Relaxed surfaces of Rh2HfSi (Cmcm)

Miller indices refer to the conventional cell with roughly a = 3.5 Å, b = 10.0 Å, c = 7.0 Å. A slab's termination, or an adsorbate's site, needn't be the most stable one. Unless it was free, the lattice is the bulk crystal's, which may come from another functional.

A (130) slab with H added as an adsorbate (1 H, 8 Hf, 16 Rh and 8 Si atoms), relaxed in RPBE with the first 16 atoms held:
33
Lattice="7.0706 0 0 0 7.3033 0 0 0 23.7731" pbc="T T F"
Si 1.768 2.743 6.402
Hf 1.768 7.062 6.796
Rh 0.299 4.667 6.873
Rh 3.236 4.667 6.873
Hf 5.303 6.649 7.221
Rh 3.788 1.69 7.336
Rh 6.818 1.69 7.336
Si 5.303 3.629 7.569
Si 1.768 4.793 8.718
Rh 0.342 6.74 9.135
Rh 3.193 6.74 9.135
Hf 1.768 1.961 9.237
Rh 3.868 3.878 9.594
Rh 6.738 3.878 9.594
Hf 5.303 1.459 9.757
Si 5.303 5.881 10.052
Si 1.77 0.04 11.185
Hf 1.786 4.472 11.519
Rh 0.369 2.028 11.733
Rh 3.221 2.055 11.699
Rh 6.7 6.461 12.011
Hf 5.283 3.952 12.067
Rh 3.88 6.523 12.116
Si 5.368 1.128 12.596
Si 1.774 2.419 13.76
Rh 0.242 4.348 13.88
Rh 3.268 4.372 13.959
Hf 1.741 6.737 13.968
Rh 3.876 1.418 14.392
Hf 5.374 6.276 14.452
Rh 6.752 1.514 14.57
Si 5.278 3.371 14.948
H 0.045 0.031 15.401

A (130) slab with H added as an adsorbate (1 H, 8 Hf, 16 Rh and 8 Si atoms), relaxed in RPBE with the first 16 atoms held:
33
Lattice="7.0706 0 0 0 7.3033 0 0 0 23.7731" pbc="T T F"
Si 1.768 2.743 6.402
Hf 1.768 7.062 6.796
Rh 0.299 4.667 6.873
Rh 3.236 4.667 6.873
Hf 5.303 6.649 7.221
Rh 3.788 1.69 7.336
Rh 6.818 1.69 7.336
Si 5.303 3.629 7.569
Si 1.768 4.793 8.718
Rh 0.342 6.74 9.135
Rh 3.193 6.74 9.135
Hf 1.768 1.961 9.237
Rh 3.868 3.878 9.594
Rh 6.738 3.878 9.594
Hf 5.303 1.459 9.757
Si 5.303 5.881 10.052
Si 1.768 0.054 11.165
Hf 1.768 4.471 11.524
Rh 0.346 2.053 11.759
Rh 3.19 2.053 11.759
Hf 5.303 3.956 12.053
Rh 3.894 6.506 12.055
Rh 6.712 6.506 12.055
Si 5.303 1.151 12.588
Si 1.768 2.433 13.815
Rh 0.265 4.404 13.927
Rh 3.27 4.404 13.927
Hf 1.768 6.784 13.905
Hf 5.303 6.26 14.433
Rh 3.91 1.52 14.515
Rh 6.696 1.52 14.515
Si 5.303 3.48 14.927
H 5.303 0.8 15.533

A (130) slab with H added as an adsorbate (1 H, 8 Hf, 16 Rh and 8 Si atoms), relaxed in RPBE with the first 16 atoms held:
33
Lattice="7.0706 0 0 0 7.3033 0 0 0 23.7731" pbc="T T F"
Si 1.768 2.743 6.402
Hf 1.768 7.062 6.796
Rh 0.299 4.667 6.873
Rh 3.236 4.667 6.873
Hf 5.303 6.649 7.221
Rh 3.788 1.69 7.336
Rh 6.818 1.69 7.336
Si 5.303 3.629 7.569
Si 1.768 4.793 8.718
Rh 0.342 6.74 9.135
Rh 3.193 6.74 9.135
Hf 1.768 1.961 9.237
Rh 3.868 3.878 9.594
Rh 6.738 3.878 9.594
Hf 5.303 1.459 9.757
Si 5.303 5.881 10.052
Si 1.768 0.042 11.177
Hf 1.768 4.463 11.519
Rh 0.34 2.066 11.728
Rh 3.195 2.066 11.728
Hf 5.303 3.957 12.039
Rh 3.885 6.485 12.125
Rh 6.721 6.485 12.125
Si 5.303 1.13 12.548
Si 1.768 2.318 13.758
Hf 1.768 6.746 13.949
Rh 0.291 4.259 13.984
Rh 3.244 4.259 13.984
Rh 3.869 1.295 14.413
Rh 6.737 1.295 14.413
Hf 5.303 6.201 14.466
Si 5.303 3.256 14.868
H 1.768 4.905 14.942

A (130) slab with CO added as an adsorbate (1 C, 8 Hf, 1 O, 16 Rh and 8 Si atoms), relaxed in RPBE with the first 16 atoms held:
34
Lattice="7.0706 0 0 0 7.3033 0 0 0 23.7731" pbc="T T F"
Si 1.768 2.743 6.402
Hf 1.768 7.062 6.796
Rh 0.299 4.667 6.873
Rh 3.236 4.667 6.873
Hf 5.303 6.649 7.221
Rh 3.788 1.69 7.336
Rh 6.818 1.69 7.336
Si 5.303 3.629 7.569
Si 1.768 4.793 8.718
Rh 0.342 6.74 9.135
Rh 3.193 6.74 9.135
Hf 1.768 1.961 9.237
Rh 3.868 3.878 9.594
Rh 6.738 3.878 9.594
Hf 5.303 1.459 9.757
Si 5.303 5.881 10.052
Si 1.788 0.056 11.148
Hf 1.74 4.485 11.533
Rh 0.355 2.042 11.683
Rh 3.183 2.059 11.87
Rh 3.904 6.49 12.011
Hf 5.344 3.959 12.099
Rh 6.723 6.537 12.064
Si 5.273 1.152 12.551
Si 1.679 2.529 13.821
Rh 3.26 4.411 13.893
Hf 1.8 6.886 13.872
Rh 0.238 4.531 14.008
Rh 6.567 1.662 14.387
Hf 5.236 6.358 14.438
Rh 3.707 1.484 14.746
Si 5.245 3.534 14.977
C 3.406 0.952 16.503
O 3.223 0.678 17.623

A (130) slab (8 Hf, 16 Rh and 8 Si atoms), relaxed in RPBE with the first 16 atoms held:
32
Lattice="7.0706 0 0 0 7.3033 0 0 0 23.7731" pbc="T T F"
Si 1.768 2.743 6.402
Hf 1.768 7.062 6.796
Rh 0.299 4.667 6.873
Rh 3.236 4.667 6.873
Hf 5.303 6.649 7.221
Rh 3.788 1.69 7.336
Rh 6.818 1.69 7.336
Si 5.303 3.629 7.569
Si 1.768 4.793 8.718
Rh 0.342 6.74 9.135
Rh 3.193 6.74 9.135
Hf 1.768 1.961 9.237
Rh 3.868 3.878 9.594
Rh 6.738 3.878 9.594
Hf 5.303 1.459 9.757
Si 5.303 5.881 10.052
Si 1.767 0.021 11.22
Hf 1.77 4.44 11.518
Rh 0.333 2.023 11.674
Rh 3.204 2.02 11.671
Hf 5.304 3.946 12.039
Rh 3.878 6.463 12.137
Rh 6.73 6.467 12.141
Si 5.302 1.111 12.557
Si 1.767 2.27 13.704
Rh 0.255 4.208 13.935
Rh 3.286 4.213 13.935
Hf 1.77 6.55 14.044
Rh 3.832 1.231 14.398
Rh 6.773 1.233 14.402
Hf 5.306 6.145 14.476
Si 5.303 3.156 14.87
